Relaxed structures: Pm-3m CsCl(110) on Ima2 Sr2In2O5(100)

3 cells of CsCl(110) on 2 of Sr2In2O5(100), with [1-10] along [001]; the film is strained by +0.5% and −1.3% in the plane and +0.2% along its normal. The learned potential PET-MAD placed the film on the substrate, for up to three pairs of terminations. DFT then relaxed up to 6 Å on each side of the interface, with the rest of the substrate held and the rest of the film rigid, and the same atoms of each slab alone.

The interface (21 Cl, 21 Cs, 24 In, 60 O and 24 Sr atoms), relaxed in r2SCAN+rVV10:
150
Lattice="5.8194 0 0 0 12.1175 0 0 0 57.6" pbc="T T F"
O 2.901 3.75 6.963
O 2.901 9.808 6.963
In 2.843 5.621 7.298
In 2.843 11.68 7.298
O 2.644 0.558 8.982
O 2.644 6.617 8.982
O 5.486 2.569 9.174
O 5.486 8.628 9.174
Sr 3.045 2.961 9.357
Sr 3.045 9.02 9.357
Sr 0.003 0.275 9.654
Sr 0.003 6.334 9.654
O 1.442 4.578 10.984
O 4.338 4.659 10.997
O 1.442 10.637 10.984
O 4.338 10.718 10.997
In 5.775 3.071 11.185
In 5.775 9.13 11.185
In 2.863 0.038 11.329
In 2.863 6.096 11.329
O 1.397 1.531 11.534
O 1.397 7.59 11.534
O 4.327 1.492 11.615
O 4.327 7.551 11.615
Sr 2.935 3.174 12.95
Sr 0.026 5.915 12.95
Sr 2.935 9.232 12.95
Sr 0.026 11.973 12.95
O 5.522 3.508 13.444
O 2.612 5.58 13.444
O 5.522 9.567 13.444
O 2.612 11.639 13.444
In 3.099 0.377 15.215
O 5.189 0.711 15.215
O 2.279 2.318 15.215
In 0.189 2.652 15.215
In 3.099 6.436 15.215
O 5.189 6.77 15.215
O 2.279 8.377 15.215
In 0.189 8.711 15.215
O 5.522 3.508 16.987
O 2.612 5.58 16.987
O 5.522 9.567 16.987
O 2.612 11.639 16.987
Sr 2.935 3.174 17.481
Sr 0.026 5.915 17.481
Sr 2.935 9.232 17.481
Sr 0.026 11.973 17.481
O 4.338 1.479 18.912
O 1.429 1.55 18.912
O 4.338 7.538 18.912
O 1.429 7.609 18.912
In 2.86 0 19.179
In 5.77 3.029 19.179
In 2.86 6.059 19.179
In 5.77 9.088 19.179
O 1.429 4.509 19.446
O 4.338 4.579 19.446
O 1.429 10.568 19.446
O 4.338 10.638 19.446
Sr 0.026 0.144 20.877
Sr 2.935 2.885 20.877
Sr 0.026 6.203 20.877
Sr 2.935 8.944 20.877
O 2.612 0.479 21.37
O 5.522 2.551 21.37
O 2.612 6.537 21.37
O 5.522 8.61 21.37
In 0.189 3.407 23.142
O 2.279 3.741 23.142
O 5.189 5.347 23.142
In 3.099 5.682 23.142
In 0.189 9.465 23.142
O 2.279 9.8 23.142
O 5.189 11.406 23.142
In 3.099 11.74 23.142
O 2.612 0.479 24.913
O 5.522 2.551 24.913
O 2.612 6.537 24.913
O 5.522 8.61 24.913
Sr 2.949 2.813 25.3
Sr 0.023 0.071 25.39
Sr 0.045 6.31 25.416
Sr 2.937 8.997 25.596
O 1.422 4.444 26.816
In 5.735 2.989 26.943
O 1.36 10.671 26.908
O 4.386 10.724 26.863
O 4.358 4.553 26.986
In 2.884 6.07 27.094
O 4.242 1.559 27.235
In 2.835 12.087 27.221
O 1.412 7.556 27.308
O 1.294 1.483 27.422
In 5.806 9.12 27.366
O 4.394 7.498 27.462
Sr 2.754 3.166 28.483
Sr 0.172 5.902 28.813
Sr 5.627 11.926 28.751
O 2.572 5.652 29.263
O 3.16 0.086 29.547
O 5.579 9.557 29.455
Sr 3.561 8.208 29.751
O 4.774 3.055 30.232
In 3.425 1.584 30.88
In 3.589 4.781 30.918
O 4.855 6.372 30.853
O 2.146 3.183 30.953
Cs 0.37 10.531 32.191
Cl 3.223 8.859 32.805
Cl 3.525 0.654 33.171
Cs 0.455 2.892 33.157
Cs 0.383 6.829 33.239
Cl 3.329 4.834 33.517
Cl 0.442 0.765 36.034
Cl 0.39 8.877 36.048
Cs 3.313 10.823 35.984
Cl 0.418 4.822 36.148
Cs 3.348 2.748 36.19
Cs 3.304 6.892 36.16
Cl 3.326 0.777 38.987
Cs 0.416 2.796 38.987
Cl 3.326 4.816 38.987
Cs 0.416 6.835 38.987
Cl 3.326 8.855 38.987
Cs 0.416 10.874 38.987
Cl 0.416 0.777 41.887
Cs 3.326 2.796 41.887
Cl 0.416 4.816 41.887
Cs 3.326 6.835 41.887
Cl 0.416 8.855 41.887
Cs 3.326 10.874 41.887
Cl 3.326 0.777 44.788
Cs 0.416 2.796 44.788
Cl 3.326 4.816 44.788
Cs 0.416 6.835 44.788
Cl 3.326 8.855 44.788
Cs 0.416 10.874 44.788
Cl 0.416 0.776 47.725
Cs 3.334 2.802 47.705
Cl 0.416 4.815 47.725
Cs 3.334 6.841 47.705
Cl 0.416 8.854 47.725
Cs 3.334 10.88 47.705
Cl 3.317 0.777 50.575
Cs 0.413 2.797 50.597
Cl 3.317 4.816 50.575
Cs 0.413 6.836 50.597
Cl 3.317 8.855 50.575
Cs 0.413 10.876 50.597

The strained slab of Pm-3m CsCl(110) alone (21 Cl and 21 Cs atoms), relaxed in r2SCAN+rVV10:
42
Lattice="5.8194 0 0 0 12.1175 0 0 0 30.72" pbc="T T F"
Cs 0.407 10.874 6.641
Cl 3.312 0.777 6.665
Cs 0.416 2.802 6.655
Cl 3.312 4.817 6.673
Cs 0.403 6.832 6.658
Cl 3.311 8.856 6.674
Cl 0.418 0.773 9.523
Cs 3.321 2.791 9.538
Cl 0.407 4.816 9.526
Cs 3.327 6.838 9.54
Cl 0.402 8.855 9.533
Cs 3.324 10.874 9.544
Cl 3.329 0.774 12.469
Cs 0.419 2.793 12.469
Cl 3.329 4.813 12.469
Cs 0.419 6.833 12.469
Cl 3.329 8.852 12.469
Cs 0.419 10.872 12.469
Cl 0.419 0.774 15.369
Cs 3.329 2.793 15.369
Cl 0.419 4.813 15.369
Cs 3.329 6.833 15.369
Cl 0.419 8.852 15.369
Cs 3.329 10.872 15.369
Cl 3.329 0.774 18.27
Cs 0.419 2.793 18.27
Cl 3.329 4.813 18.27
Cs 0.419 6.833 18.27
Cl 3.329 8.852 18.27
Cs 0.419 10.872 18.27
Cl 0.419 0.773 21.207
Cs 3.337 2.799 21.187
Cl 0.419 4.812 21.207
Cs 3.337 6.838 21.187
Cl 0.419 8.851 21.207
Cs 3.337 10.877 21.187
Cl 3.32 0.774 24.057
Cs 0.416 2.795 24.079
Cl 3.32 4.813 24.057
Cs 0.416 6.834 24.079
Cl 3.32 8.853 24.057
Cs 0.416 10.873 24.079
